Relaxed structures: amorphous SiO2/HfO2 with an oxide layer of 50% Mg and 50% Pm

Each slab has the added oxide between SiO2 below and HfO2 above. Learned potentials melted, quenched and relaxed it. DFT then relaxed only its middle, for up to 12 steps.

A slab (Hf24Mg4O106Pm4Si24), relaxed in r2SCAN:
162
Lattice="10.5 0 0 0 10.5 0 0 0 29" pbc="T T F"
O 8.038 7.598 5.407
O 9.515 9.741 5.43
O 1.297 8.131 5.493
O 1.614 5.299 5.61
O 1.598 0.231 5.657
O 8.597 4.931 5.793
O 2.584 2.646 5.907
O 6.602 9.758 5.886
Si 8.099 9.102 6.037
Si 0.568 9.525 5.99
Si 1.216 6.733 6.333
O 4.185 0.449 6.368
O 0.085 3.268 6.405
Si 1.607 3.85 6.415
Si 8.619 6.443 6.371
Si 2.69 1.112 6.49
O 10.165 6.702 6.773
Si 9.147 3.828 6.868
O 7.977 2.748 7.034
Si 5.559 10.349 7.026
O 8.351 9.051 7.649
O 0.426 9.484 7.617
O 7.773 6.522 7.744
O 2.138 6.81 7.668
O 6.371 1.012 7.773
O 2.039 4.202 7.933
O 2.243 1.185 8.059
O 9.152 0.88 8.234
Si 7.746 1.691 8.23
O 5.19 9.317 8.258
O 9.245 4.48 8.377
Si 9.56 9.828 8.404
Si 2.451 5.575 8.681
O 4.538 2.845 8.832
Si 8.066 5.465 8.924
O 4.051 5.562 8.927
O 6.657 4.666 9.004
Si 3.19 1.872 9.251
O 5.966 7.141 9.636
O 7.155 2.09 9.701
Si 5.456 5.598 9.687
Si 5.613 8.742 9.73
O 4.338 0.742 9.806
Si 5.489 1.941 9.838
O 1.508 5.718 9.964
O 9.536 9.47 9.974
O 6.905 9.624 10.222
O 8.492 6.132 10.338
O 2.382 2.633 10.354
O 4.53 8.736 10.952
Si 8.315 9.694 11.049
O 5.317 5.079 11.24
O 5.317 2.366 11.412
Si 1.03 5.413 11.446
O 10.07 4.592 11.686
Si 9.235 6.07 11.754
O 0.217 6.846 11.858
O 8.489 0.424 12.036
O 8.333 8.325 11.959
Mg 2.555 2.909 12.224
Si 5.664 3.762 12.185
O 2.182 4.884 12.366
O 1.069 1.642 12.488
Si 4.587 8.506 12.571
O 7.142 3.617 12.726
Pm 9.131 2.493 12.82
O 5.927 7.543 12.924
O 3.313 7.577 13.012
O 8.283 6.183 13.083
Si 7.504 7.689 13.205
O 4.47 3.742 13.302
Mg 3.686 5.626 13.383
Mg 1.335 7.793 13.398
O 4.817 9.871 13.375
O 0.67 9.58 13.704
Si 1.069 0.662 13.753
Pm 5.466 1.233 14.328
O 10.215 1.236 14.512
O 0.625 6.295 14.506
O 2.456 0.968 14.61
O 7.991 8.294 14.602
Mg 9.169 9.936 14.592
O 7.68 1.154 14.796
O 9.092 3.612 14.929
O 1.723 3.682 14.87
Si 1.464 5.232 15.391
O 3.095 5.686 15.379
Pm 8.621 5.708 15.546
O 6.275 5.688 15.619
Hf 9.031 1.98 16.102
Hf 2.368 2.287 16.112
O 4.604 2.828 16.074
Hf 4.73 5.09 16.514
O 9.861 10.261 16.517
O 5.334 0.34 16.624
O 0.535 5.141 16.748
O 0.49 2.449 16.92
O 7.644 3.385 17.165
O 8.032 7.355 17.408
O 1.639 7.824 17.443
Pm 6.061 8.754 17.429
O 2.201 0.465 17.484
O 7.675 0.835 17.496
Hf 5.937 2.06 17.569
O 2.685 3.843 17.564
O 4.43 6.758 17.728
Hf 0.728 9.533 17.683
O 5.35 4.138 18.297
Hf 0.629 3.859 18.376
O 9.646 5.321 18.929
Hf 2.946 7.446 18.875
O 4.305 9.121 18.872
O 4.471 1.865 19.013
O 9.563 2.602 19.031
Hf 3.277 0.267 19.143
Hf 7.99 3.948 19.086
O 9.735 9.197 19.064
Hf 8.5 0.361 19.18
Hf 8.743 7.155 19.158
Hf 3.618 3.738 19.287
O 2.193 5.586 19.527
O 7.153 9.346 19.494
O 7.036 2.18 19.614
O 1.924 2.473 19.614
O 7.231 5.834 19.649
O 1.839 9.305 19.605
O 3.075 0.501 21.242
O 8.326 0.5 21.246
O 3.073 4.001 21.244
O 8.325 4 21.248
O 3.075 7.501 21.241
O 8.327 7.499 21.246
O 0.547 0.5 21.434
O 5.797 0.501 21.438
O 0.545 4.001 21.439
O 5.795 3.999 21.438
O 0.546 7.501 21.438
O 5.799 7.5 21.437
Hf 1.661 2.252 21.725
Hf 6.913 2.251 21.73
Hf 6.912 5.749 21.729
Hf 1.661 5.752 21.725
Hf 1.662 9.251 21.723
Hf 6.913 9.25 21.728
Hf 4.325 0.499 22.828
Hf 9.578 0.499 22.829
Hf 4.324 3.998 22.829
Hf 9.575 4 22.832
Hf 4.326 7.499 22.825
Hf 9.576 7.5 22.831
O 3.03 2.252 23.2
O 8.282 2.252 23.205
O 3.029 5.755 23.199
O 8.28 5.752 23.204
O 3.031 9.254 23.198
O 8.281 9.253 23.203
O 0.223 2.249 23.252
O 5.472 2.249 23.255
O 5.47 5.748 23.25
O 0.223 5.751 23.253
O 5.472 9.249 23.251
O 0.224 9.251 23.251

A slab (Hf24Mg4O106Pm4Si24), relaxed in r2SCAN:
162
Lattice="10.5 0 0 0 10.5 0 0 0 29" pbc="T T F"
O 3.55 8.438 5.326
O 6.117 7.909 5.387
O 0.806 8.001 5.52
O 8.722 7.001 5.558
O 2.307 5.9 5.767
Si 2.321 7.546 5.948
O 5.354 0.035 5.985
O 6.654 5.325 6.028
Si 4.986 8.916 6.012
Si 7.18 6.887 6.118
O 6.625 2.439 6.389
Si 10.06 7.42 6.424
Si 6.469 0.862 6.91
O 7.717 10.283 6.854
O 0.992 3.598 6.961
Si 6.401 3.985 6.971
Si 1.484 5.181 7.015
O 0.138 6.085 7.185
O 4.889 4.062 7.54
O 9.618 8.591 7.476
O 7.299 7.582 7.604
O 2.421 7.739 7.562
O 4.834 8.659 7.619
Si 8.091 9.01 7.841
O 7.447 4.266 8.17
O 2.571 5.163 8.241
Si 1.266 2.675 8.296
O 0.709 1.144 8.408
Si 3.432 8.661 8.413
O 2.777 10.134 8.405
O 6.251 1.048 8.534
O 2.889 2.609 8.487
Si 3.678 4.028 8.607
Si 1.555 0.101 9.321
O 7.578 9.466 9.314
O 5.91 6.294 9.385
Si 7.052 5.119 9.562
Si 7.12 0.485 9.797
O 0.745 3.27 9.78
O 3.846 7.932 9.824
O 0.803 9.244 9.763
O 8.633 0.999 10.217
O 3.841 4.256 10.161
O 8.287 5.782 10.332
Si 5.191 7.255 10.547
O 1.984 0.99 10.619
O 6.349 4.035 10.556
O 10.377 7.004 11.008
O 6.274 1.007 11.073
Si 1.17 2.302 11.112
Si 0.381 8.55 11.173
Si 4.968 4.412 11.309
Mg 1.096 5.089 11.257
O 5.978 8.202 11.52
Si 9.208 0.524 11.667
O 4.849 6.016 11.679
Si 9.085 6.126 11.726
O 9.738 9.518 11.762
O 10.389 1.65 11.909
O 1.817 3.373 12.07
O 9.892 4.782 12.141
O 1.645 8.49 12.147
Si 6.747 1.63 12.543
O 4.526 3.603 12.582
O 2.123 5.938 12.722
O 8.12 0.693 12.845
O 7.387 3.057 12.864
O 8.424 6.862 12.967
O 5.441 1.349 13.437
Si 2.055 7.465 13.355
Pm 9.48 3.094 13.724
Hf 3.038 4.366 13.679
Pm 5.801 7.229 13.708
O 3.502 7.941 13.88
O 5.846 9.51 14.417
O 1.004 7.508 14.59
Si 5.061 0.445 14.692
O 4.223 5.438 14.783
O 1.766 3.454 14.879
O 10.392 1.2 15.018
Mg 9.343 7.298 14.957
O 3.483 0.421 15.052
O 8.955 9.307 15.17
O 7.298 6.395 15.43
Mg 1.858 1.56 15.456
O 9.499 4.283 15.547
Si 9.814 10.487 15.93
O 6.02 0.945 15.969
Pm 2.889 8.55 16.018
Hf 6.994 9.533 16.177
Mg 4.699 4.801 16.565
Hf 7.963 4.965 16.63
O 5.381 8.267 16.573
O 6.308 3.712 16.695
O 0.699 10.021 16.736
Pm 0.999 4.815 16.867
O 9.721 6.425 16.944
O 8.575 0.441 16.995
O 3.264 3.662 17.148
O 2.303 6.769 17.345
O 7.965 8.37 17.467
Hf 6.652 1.967 17.738
O 3.112 10.014 17.807
O 8.418 3.141 17.86
O 1.02 2.897 18.21
O 4.871 5.97 18.161
O 6.327 10.253 18.215
Hf 6.21 7.501 18.275
O 7.532 5.872 18.484
O 4.871 1.907 18.77
Hf 1.18 10.019 18.8
Hf 2.99 3.003 18.922
Hf 9.282 6.813 18.869
O 10.099 8.729 19.005
Hf 8.453 10.029 19.025
Hf 3.273 6.722 19.094
O 10.182 0.834 19.211
Hf 9.746 2.895 19.243
O 10.094 4.952 19.151
Hf 4.405 10.344 19.214
O 4.744 8.309 19.387
O 2.448 1.091 19.643
O 7.653 1.414 19.599
O 2.512 4.874 19.608
O 7.579 8.261 19.745
O 2.139 8.395 19.671
O 3.59 10.086 21.249
O 3.587 3.096 21.255
O 8.836 3.094 21.253
O 3.587 6.585 21.253
O 8.836 6.591 21.253
O 8.842 10.088 21.253
O 1.057 3.089 21.444
O 6.307 3.091 21.447
O 1.058 6.588 21.444
O 6.308 6.589 21.45
O 6.313 10.087 21.442
O 1.062 10.089 21.452
Hf 2.174 1.34 21.734
Hf 7.425 1.341 21.73
Hf 2.177 4.84 21.736
Hf 7.426 4.84 21.736
Hf 2.177 8.338 21.731
Hf 7.428 8.338 21.735
Hf 4.839 3.089 22.84
Hf 10.088 3.089 22.838
Hf 4.839 6.587 22.841
Hf 10.09 6.588 22.839
Hf 4.842 10.086 22.833
Hf 10.089 10.088 22.84
O 3.542 1.341 23.205
O 8.79 1.343 23.206
O 3.543 4.846 23.214
O 8.794 4.846 23.211
O 3.546 8.339 23.204
O 8.796 8.341 23.21
O 0.733 1.34 23.263
O 5.984 1.336 23.255
O 0.737 4.837 23.262
O 5.987 4.836 23.265
O 0.739 8.336 23.261
O 5.989 8.341 23.262

A slab (Hf24Mg4O106Pm4Si24), relaxed in r2SCAN:
162
Lattice="10.5 0 0 0 10.5 0 0 0 29" pbc="T T F"
O 10.174 3.996 5.362
O 0.719 6.55 5.43
O 10.313 9.225 5.523
O 7.575 3.194 5.664
O 2.319 4.42 5.741
O 6.128 1.006 5.84
O 9.475 1.37 5.754
O 4.923 3.544 6.015
Si 0.816 5 5.995
Si 9.132 2.937 6.071
Si 0.765 8.012 6.134
O 2.261 8.677 6.194
Si 6.217 2.586 6.341
O 4.152 6.164 6.283
Si 10.264 0.127 6.407
O 5.412 8.695 6.417
Si 3.755 4.588 6.514
O 3.888 0.28 6.594
O 1.303 0.606 6.623
Si 5.433 10.312 6.735
Si 2.505 10.096 6.996
Si 4.936 7.294 7.16
O 0.504 5.069 7.593
O 6.242 6.45 7.607
O 9.269 3.171 7.675
O 0.287 7.834 7.678
O 9.679 10.195 7.87
O 6.409 2.52 7.967
O 8.171 8.088 8.028
O 3.454 4.271 8.077
O 6.099 10.469 8.217
Si 9.619 8.668 8.428
Si 9.75 4.507 8.46
O 4.032 7.667 8.464
O 8.523 5.543 8.586
Si 7.463 6.754 8.6
O 2.544 9.824 8.588
Si 6.594 1.3 9.028
O 2.134 6.606 9.333
Si 2.781 8.179 9.307
Si 3.002 5.158 9.477
O 10.098 4.218 9.964
O 9.94 8.635 10.005
O 7.004 7.006 10.093
O 2.136 4.084 10.308
O 4.364 5.532 10.31
O 6.936 1.452 10.48
O 2.956 8.473 10.894
Si 0.705 3.781 11.052
O 0.469 2.173 11.179
Si 6.996 7.741 11.532
O 6.696 9.274 11.5
O 1.648 0.013 11.631
Si 9.777 8.706 11.609
O 6.245 4.295 11.656
Si 5.099 5.437 11.768
O 8.607 7.7 12.116
O 9.589 10.296 12.079
Si 0.417 0.933 12.17
Si 2.124 9.072 12.15
O 5.893 6.81 12.323
O 0.542 4.56 12.41
O 0.671 8.235 12.367
O 8.333 2.654 12.455
Pm 7.102 0.663 12.675
Si 7.299 3.795 12.819
O 3.969 5.103 12.849
O 7.928 5.107 13.542
O 2.846 9.131 13.584
O 5.122 0.088 13.749
O 0.53 1.175 13.727
O 6.263 2.887 13.862
Pm 10.26 5.736 14.062
O 2.86 3.264 14.447
Si 3.349 4.827 14.351
Mg 4.439 2.053 14.635
O 2.124 5.891 14.578
Si 4.034 9.773 14.636
O 8.096 0.736 14.81
Pm 9.975 9.927 15.032
Mg 1.097 2.503 15.098
O 4.575 5.027 15.407
Pm 6.873 6.278 15.351
O 8.9 7.553 15.352
O 4.296 8.409 15.53
O 3.507 0.513 15.568
Hf 7.339 2.409 15.585
O 10.377 4.065 15.611
Mg 2.465 7.436 15.709
O 7.719 4.327 16.056
O 0.754 8.317 16.169
O 0.3 1.061 16.317
O 5.623 2.005 16.338
Hf 9.425 4.41 17.345
Mg 4.382 4.745 17.397
O 5.734 6.452 17.389
O 3.09 6.56 17.432
Hf 9.746 7.75 17.449
O 8.276 2.448 17.509
O 3.329 2.69 17.543
O 8.308 6.254 17.487
O 5.88 9.684 17.457
O 8.935 9.754 17.523
Hf 4.411 0.895 17.599
O 3.24 9.675 17.684
Hf 4.614 8.092 17.832
O 0.286 5.887 17.877
Hf 9.813 1.141 18.001
O 0.233 3.087 18.292
O 5.84 4.352 18.855
O 0.716 8.157 18.934
O 5.927 1.138 19.006
Hf 7.016 6.208 19.033
Hf 1.891 6.37 19.005
Hf 7.239 9.686 18.99
Hf 2.049 2.66 19.051
O 0.81 0.795 19.22
Hf 7.013 2.791 19.162
Hf 1.969 9.674 19.171
O 5.955 8.016 19.375
O 8.459 7.959 19.428
O 3.288 0.982 19.531
O 2.798 4.543 19.459
O 8.4 4.462 19.466
O 8.428 0.924 19.596
O 3.249 7.946 19.582
O 2.035 2.731 21.188
O 7.286 2.733 21.193
O 2.027 6.217 21.191
O 7.277 6.217 21.193
O 2.034 9.721 21.19
O 7.286 9.721 21.191
O 4.561 2.726 21.386
O 9.81 2.723 21.383
O 4.553 6.226 21.392
O 9.803 6.22 21.387
O 4.556 9.722 21.387
O 9.81 9.718 21.38
Hf 3.445 0.976 21.675
Hf 8.696 0.97 21.673
Hf 3.439 4.474 21.678
Hf 8.686 4.47 21.679
Hf 3.44 7.973 21.678
Hf 8.691 7.969 21.675
Hf 0.777 2.722 22.771
Hf 6.028 2.726 22.775
Hf 0.772 6.218 22.775
Hf 6.023 6.223 22.779
Hf 0.776 9.718 22.771
Hf 6.026 9.723 22.773
O 2.068 0.974 23.139
O 7.319 0.975 23.14
O 2.063 4.472 23.149
O 2.064 7.971 23.146
O 7.316 7.971 23.144
O 4.879 0.974 23.201
O 10.129 0.968 23.198
O 4.872 4.474 23.207
O 7.313 4.474 23.154
O 10.122 4.47 23.205
O 4.875 7.978 23.208
O 10.125 7.971 23.203

A slab (Hf24Mg4O106Pm4Si24), relaxed in r2SCAN:
162
Lattice="10.5 0 0 0 10.5 0 0 0 29" pbc="T T F"
O 3.506 0.895 5.322
O 6.03 0.002 5.449
O 0.724 1.404 5.473
O 8.492 1.073 5.55
O 3.828 8.836 5.761
Si 4.524 10.298 5.985
Si 2.151 1.126 6.205
Si 9.848 1.529 6.33
O 1.508 7.546 6.323
Si 7.138 0.727 6.395
O 4.62 3.964 6.434
O 7.426 4.479 6.379
O 1.972 4.996 6.531
O 9.909 5.659 6.613
O 9.697 3.078 6.736
Si 2.565 8.672 6.806
O 1.912 10.171 6.927
O 6.497 2.115 6.966
Si 6.124 3.7 7.037
Si 0.924 6.165 6.997
O 2.488 2.455 7.101
Si 3.104 3.962 7.102
Si 8.919 4.444 7.084
O 4.598 0.019 7.623
O 9.974 0.565 7.643
O 7.571 10.186 7.579
O 3.237 8.404 8.28
Si 8.942 10.105 8.461
O 6.092 4.233 8.581
O 3.309 4.565 8.567
O 0.801 6.593 8.566
O 8.658 4.427 8.703
O 9.435 8.549 8.695
Si 4.135 9.627 8.908
O 6.971 6.57 9.323
Si 7.282 4.967 9.42
O 5.424 8.762 9.424
Si 0.074 7.72 9.51
O 8.693 0.183 9.95
Si 3.578 4.887 10.118
O 4.488 6.223 10.085
Si 5.722 7.295 10.075
O 1.225 8.619 10.236
O 3.335 10.236 10.151
O 9.645 7.15 10.687
O 4.368 3.648 10.808
O 7.259 4.653 10.999
O 2.195 4.989 11.007
Si 2.491 9.158 11.089
O 8.441 2.381 11.322
Si 8.822 0.821 11.435
O 6.06 7.645 11.624
O 10.017 4.832 11.714
O 3.457 8.011 11.696
O 10.393 0.875 11.872
Si 7.627 3.525 12.114
Si 9.733 6.422 12.106
Si 1.112 4.892 12.217
Si 4.62 3.146 12.319
O 6.201 2.705 12.41
O 2.078 9.992 12.378
O 7.828 0.06 12.501
Mg 5.843 0.662 12.64
Si 4.826 8.035 12.625
O 0.816 6.491 12.723
O 3.983 1.75 12.779
Si 0.809 0.206 13.027
O 8.725 7.053 13.167
O 5.003 9.522 13.205
O 4.07 4.285 13.344
O 1.222 3.818 13.399
O 8.117 4.058 13.517
O 4.835 6.84 13.719
Mg 8.556 8.966 13.706
O 10.366 9.634 13.767
O 1.417 1.159 14.202
Mg 2.758 2.687 14.183
Mg 9.826 3.75 14.464
Si 4.158 5.541 14.491
O 2.675 5.847 14.945
Pm 0.666 7.062 15.093
Pm 7.535 6.108 15.313
Pm 3.775 10.227 15.286
O 9.605 5.409 15.439
O 5.326 4.993 15.487
O 4.192 2.258 15.645
O 8.98 8.428 15.666
Pm 10.409 0.371 15.846
O 9.35 2.421 15.848
O 5.449 8.921 15.822
O 1.911 8.957 15.806
Hf 5.234 3.369 17.01
O 7.273 4.605 17.234
O 1.243 1.48 17.331
O 0.379 7.132 17.416
O 7.185 7.196 17.389
O 3.595 4.547 17.544
Hf 8.835 3.316 17.589
O 3.781 7.367 17.586
O 7.393 9.769 17.65
O 3.711 9.91 17.586
Hf 5.526 8.58 17.73
O 0.134 9.652 17.727
O 6.844 2.159 17.831
O 0.313 4.16 17.761
Hf 2.053 8.433 17.849
Hf 8.951 8.384 17.768
Hf 2.136 3.163 18.144
O 4.103 2.238 18.308
O 9.201 1.711 18.773
Hf 7.167 5.814 19.045
Hf 7.4 0.618 19.068
Hf 0.265 5.795 19.051
Hf 3.821 5.929 19.08
Hf 0.355 0.603 19.151
Hf 3.636 0.589 19.201
O 9.01 6.95 19.193
O 1.981 6.978 19.32
O 5.558 7.116 19.323
O 8.877 4.451 19.475
O 5.523 4.559 19.476
O 2.012 9.731 19.534
O 5.518 10.111 19.47
O 2.036 4.526 19.631
O 9.011 9.799 19.609
O 1.95 1.826 19.677
O 0.259 0.442 21.227
O 3.754 0.44 21.231
O 7.258 0.44 21.233
O 0.26 5.69 21.224
O 3.745 5.691 21.224
O 7.25 5.69 21.22
O 0.26 3.164 21.426
O 3.757 3.163 21.424
O 7.261 3.165 21.421
O 0.254 8.416 21.419
O 3.753 8.415 21.425
O 7.255 8.414 21.416
Hf 2.008 4.281 21.712
Hf 5.507 4.28 21.705
Hf 9.011 4.279 21.708
Hf 2.003 9.532 21.712
Hf 5.505 9.532 21.715
Hf 9.005 9.532 21.711
Hf 0.26 1.693 22.815
Hf 3.759 1.695 22.815
Hf 7.26 1.697 22.815
Hf 0.253 6.946 22.809
Hf 3.751 6.942 22.809
Hf 7.252 6.944 22.804
O 2.006 0.401 23.187
O 5.508 0.402 23.188
O 9.013 0.401 23.185
O 2.01 2.844 23.242
O 5.511 2.844 23.235
O 9.009 2.845 23.242
O 2.004 5.652 23.186
O 5.5 5.651 23.174
O 9.004 5.654 23.175
O 2 8.094 23.239
O 5.505 8.092 23.237
O 9.001 8.094 23.236

A slab (Hf24Mg4O106Pm4Si24), relaxed in r2SCAN:
162
Lattice="10.5 0 0 0 10.5 0 0 0 29" pbc="T T F"
O 4.682 3.587 5.478
O 3.889 1.062 5.562
O 7.399 4.626 5.59
O 5.248 6.187 5.556
O 4.439 8.883 5.652
O 2.062 2.992 5.915
O 0.279 1.008 5.995
Si 5.783 4.693 5.974
Si 3.622 2.554 6.201
O 9.86 3.636 6.166
O 9.553 6.292 6.324
O 8.658 9.953 6.251
Si 5.192 7.603 6.351
Si 4.602 10.347 6.36
O 6.201 0.14 6.527
Si 0.587 2.57 6.487
Si 8.778 4.847 6.491
O 6.732 8.081 6.628
O 0.325 8.695 6.762
Si 10.162 10.208 6.792
Si 7.301 9.563 7.03
Si 10.303 7.266 7.416
O 5.727 4.439 7.566
O 4.367 7.405 7.721
O 3.867 2.398 7.821
O 4.069 10.345 7.905
O 8.222 4.952 8.037
O 1.017 6.368 8.032
O 0.714 2.523 8.103
O 10.142 0.188 8.346
O 7.586 9.566 8.633
Si 6.739 4.906 8.724
O 9.318 7.638 8.66
Si 4.22 1.172 8.847
Si 10.347 1.604 9.114
O 5.979 6.186 9.238
Si 4.479 6.776 9.194
O 3.171 5.821 9.348
O 8.952 2.379 9.488
Si 1.607 6.198 9.525
O 5.689 1.172 9.612
Si 8.373 8.535 9.646
O 6.87 3.912 9.957
O 3.197 1.292 10.082
O 1.333 7.592 10.333
O 0.898 5.046 10.413
O 0.53 1.384 10.532
Si 8.123 3.154 10.621
O 4.472 7.566 10.631
O 7.424 7.71 10.565
O 9.552 9.126 10.671
Si 6.121 1.035 11.18
Si 0.079 8.017 11.288
O 8.885 4.34 11.484
Si 3.389 1.967 11.553
O 7.3 2.125 11.591
Mg 7.739 6.21 11.619
O 9.738 6.595 11.61
O 3.601 3.538 11.672
O 6.568 10.111 11.717
Si 0 5.011 11.809
O 5.895 5.579 12.017
O 4.855 1.461 12.121
Si 0.638 1.847 12.08
Si 4.91 6.887 12.07
O 0.601 3.462 12.252
O 2.169 1.418 12.477
O 0.644 8.673 12.636
Mg 2.554 4.671 12.776
O 3.547 6.496 12.908
O 9.969 1.205 12.959
O 5.792 7.919 12.955
O 0.869 5.642 13.158
Si 6.408 9.401 13.198
Pm 5.598 3.648 13.351
Mg 9.749 9.789 13.468
Mg 1.86 7.57 13.686
O 7.869 9.343 13.887
O 5.368 10.108 14.202
O 3.646 4.308 14.403
O 8.809 4.898 14.701
O 6.945 2.534 14.827
O 6.113 5.397 14.852
O 3.344 8.138 14.991
Pm 9.387 2.046 15.071
O 0.497 7.454 15.219
O 0.799 3.433 15.293
Hf 0.186 5.418 15.332
Hf 4.133 6.261 15.337
O 10.297 10.339 15.265
O 3.269 1.479 15.385
Si 7.559 5.495 15.642
Hf 3.862 10.106 15.585
Hf 2.787 3.291 16.011
O 7.912 6.986 16.054
O 2.352 5.612 16.2
Pm 7.473 9.158 16.348
Hf 0.487 8.948 16.543
O 8.114 1.13 16.819
Hf 6.545 2.658 16.801
O 4.69 3.538 16.845
O 5.299 10.142 16.884
O 7.563 4.43 16.951
O 5.009 6.665 16.989
O 2.218 9.945 16.98
O 10.252 5.322 17.221
O 9.378 9.408 17.61
O 2.239 3.652 17.958
O 1.425 7.766 18.195
Hf 1.802 5.689 18.325
O 5.757 1.807 18.414
O 6.607 8.504 18.447
O 9.129 2.779 18.597
Hf 9.124 0.728 18.688
Hf 8.981 4.7 18.804
Hf 5.495 6.945 18.866
Hf 5.522 10.215 18.927
Hf 2.28 9.465 19.023
O 4.087 8.523 19.084
Pm 4.095 3.122 19.193
O 3.712 5.657 19.332
O 0.493 0.256 19.368
O 3.657 0.564 19.448
O 7.211 5.707 19.391
O 7.398 0.308 19.516
O 0.238 5.484 19.537
O 2.035 4.303 21.103
O 5.533 4.303 21.103
O 9.029 4.305 21.106
O 2.044 9.554 21.099
O 5.545 9.553 21.104
O 9.04 9.555 21.1
O 2.037 1.583 21.293
O 5.538 1.581 21.3
O 9.037 1.585 21.297
O 2.038 6.832 21.297
O 5.54 6.832 21.299
O 9.039 6.833 21.298
Hf 0.287 0.47 21.579
Hf 3.787 0.469 21.583
Hf 7.288 0.469 21.586
Hf 0.287 5.719 21.586
Hf 3.788 5.719 21.584
Hf 7.287 5.718 21.587
Hf 2.035 3.054 22.686
Hf 5.534 3.056 22.689
Hf 9.034 3.055 22.69
Hf 2.041 8.307 22.685
Hf 5.542 8.306 22.69
Hf 9.041 8.306 22.687
O 0.287 1.907 23.11
O 3.782 1.911 23.109
O 7.286 1.908 23.114
O 0.28 4.351 23.06
O 3.783 4.354 23.061
O 7.278 4.351 23.064
O 0.291 7.16 23.113
O 3.79 7.162 23.109
O 7.292 7.158 23.115
O 0.29 9.602 23.052
O 3.792 9.605 23.061
O 7.293 9.602 23.062

A slab (Hf24Mg4O106Pm4Si24), relaxed in r2SCAN:
162
Lattice="10.5 0 0 0 10.5 0 0 0 29" pbc="T T F"
O 6.951 3.549 5.326
O 6.337 0.711 5.396
O 4.456 2.57 5.697
O 8.089 6.135 5.652
O 9.718 8.455 5.709
Si 6.037 2.273 5.838
O 7.079 8.586 5.878
O 1.895 8.942 5.86
O 0.237 0.528 6.003
Si 8.378 7.651 6.244
O 2.039 2.406 6.333
Si 7.242 4.876 6.298
Si 0.393 9.435 6.302
Si 6.135 9.835 6.317
O 3.613 6.975 6.388
O 4.548 9.423 6.368
O 5.799 5.492 6.692
Si 3.227 8.515 6.715
O 9.952 2.892 6.824
Si 0.662 1.818 6.909
Si 3.451 2.865 6.952
O 3.433 4.455 7.235
Si 4.321 5.8 7.258
O 6.229 2.314 7.435
O 8.01 4.345 7.643
O 8.595 7.397 7.831
O 6.647 10.227 7.815
O 0.296 9.447 7.915
Si 8.977 3.139 8.107
O 2.76 8.645 8.289
Si 6.831 1.205 8.436
O 3.767 2.085 8.37
O 0.946 1.65 8.52
O 8.358 1.677 8.538
O 4.397 6.359 8.755
Si 1.286 8.733 8.977
O 0.512 7.299 9.153
Si 9.384 7.543 9.284
O 9.848 3.446 9.432
O 5.923 1.381 9.746
Si 4.283 1.843 9.9
Si 0.273 2.173 9.925
O 9.206 9.023 9.898
O 6.464 6.988 10.038
Si 4.848 7.083 10.114
O 4.333 8.594 10.307
O 8.892 6.516 10.443
O 1.682 9.297 10.432
O 3.503 0.579 10.459
O 9.93 0.976 10.57
Mg 6.515 2.827 10.949
O 7.465 4.434 10.864
Si 7.427 6.021 10.897
Si 3.205 9.583 10.936
O 4.531 2.942 11.033
O 1.261 2.771 11.053
Si 9.159 10.127 11.085
O 4.464 6.307 11.492
O 7.667 10.414 11.491
O 10.044 9.643 12.393
O 6.91 6.187 12.524
O 3.254 9.495 12.538
O 6.891 2.406 12.72
Si 1.098 2.886 12.693
Si 5.277 6.491 12.908
Mg 7.168 0.523 13.206
O 0.639 1.421 13.195
O 0.006 3.966 13.223
O 2.536 3.273 13.342
Pm 8.2 4.223 13.398
O 5.34 8.051 13.37
Si 10.299 0.132 13.643
Pm 4.771 2.62 13.704
Si 4.356 9.329 13.733
O 5.231 0.212 13.831
O 4.582 5.488 13.95
O 8.845 0.515 14.328
O 1.267 7.089 14.259
Pm 2.276 5.233 14.616
O 6.586 3.498 14.88
O 0.62 10.01 14.899
O 3.554 8.845 15.05
O 8.402 5.47 15.694
Hf 1.501 8.329 15.682
O 3.311 1.687 15.872
Mg 4.558 7.653 16.471
Pm 9.45 0.086 16.557
Hf 7.343 3.981 16.587
O 2.69 6.686 16.613
O 10.157 8.179 16.586
O 2.231 4.016 16.655
Si 2.243 2.423 16.876
O 5.443 9.487 16.861
O 0.712 1.798 17.093
O 8.064 2.084 17.133
O 5.628 4.534 17.24
Hf 8.597 6.934 17.236
Hf 4.209 0.435 17.318
O 6.435 7.074 17.307
O 2.445 9.488 17.382
O 0.24 5.467 17.84
O 8.051 8.962 17.867
O 5.613 1.624 18.133
O 8.015 5.206 18.325
Hf 2.277 5.55 18.267
O 2.839 1.995 18.369
O 4.326 7.469 18.662
Hf 5.971 8.788 18.709
Hf 5.768 5.602 18.885
O 9.542 0.403 18.96
Hf 7.53 1.84 19.026
O 3.896 4.707 19.096
Hf 0.597 1.837 19.205
Hf 2.716 8.885 19.227
O 4.339 10.053 19.188
Mg 4.521 2.8 19.336
O 9.285 2.999 19.334
O 9.41 7.205 19.262
Hf 9.774 4.993 19.425
O 6.512 3.544 19.742
O 1.205 3.79 19.695
O 1.8 7.084 19.657
Hf 8.94 9.062 19.685
O 1.515 0.04 19.807
O 6.79 7.267 19.835
O 7.108 10.384 19.775
O 0.088 1.877 21.379
O 5.337 1.877 21.386
O 0.088 5.378 21.38
O 5.337 5.377 21.386
O 0.089 8.876 21.381
O 5.338 8.876 21.385
O 2.615 1.872 21.581
O 7.863 1.872 21.581
O 2.615 5.372 21.579
O 7.864 5.373 21.58
O 2.616 8.872 21.577
O 7.866 8.871 21.581
Hf 1.503 0.122 21.865
Hf 6.752 0.121 21.87
Hf 1.503 3.622 21.864
Hf 6.752 3.622 21.87
Hf 1.503 7.122 21.863
Hf 6.752 7.122 21.87
Hf 4.088 1.871 22.97
Hf 9.34 1.872 22.965
Hf 4.087 5.372 22.97
Hf 9.339 5.372 22.966
Hf 4.088 8.871 22.968
Hf 9.34 8.87 22.967
O 0.135 0.126 23.337
O 5.384 0.124 23.342
O 0.135 3.623 23.336
O 5.384 3.624 23.344
O 0.136 7.125 23.338
O 5.383 7.125 23.343
O 2.943 0.122 23.392
O 8.195 0.122 23.393
O 2.943 3.623 23.392
O 8.195 3.622 23.392
O 2.942 7.122 23.391
O 8.194 7.121 23.394
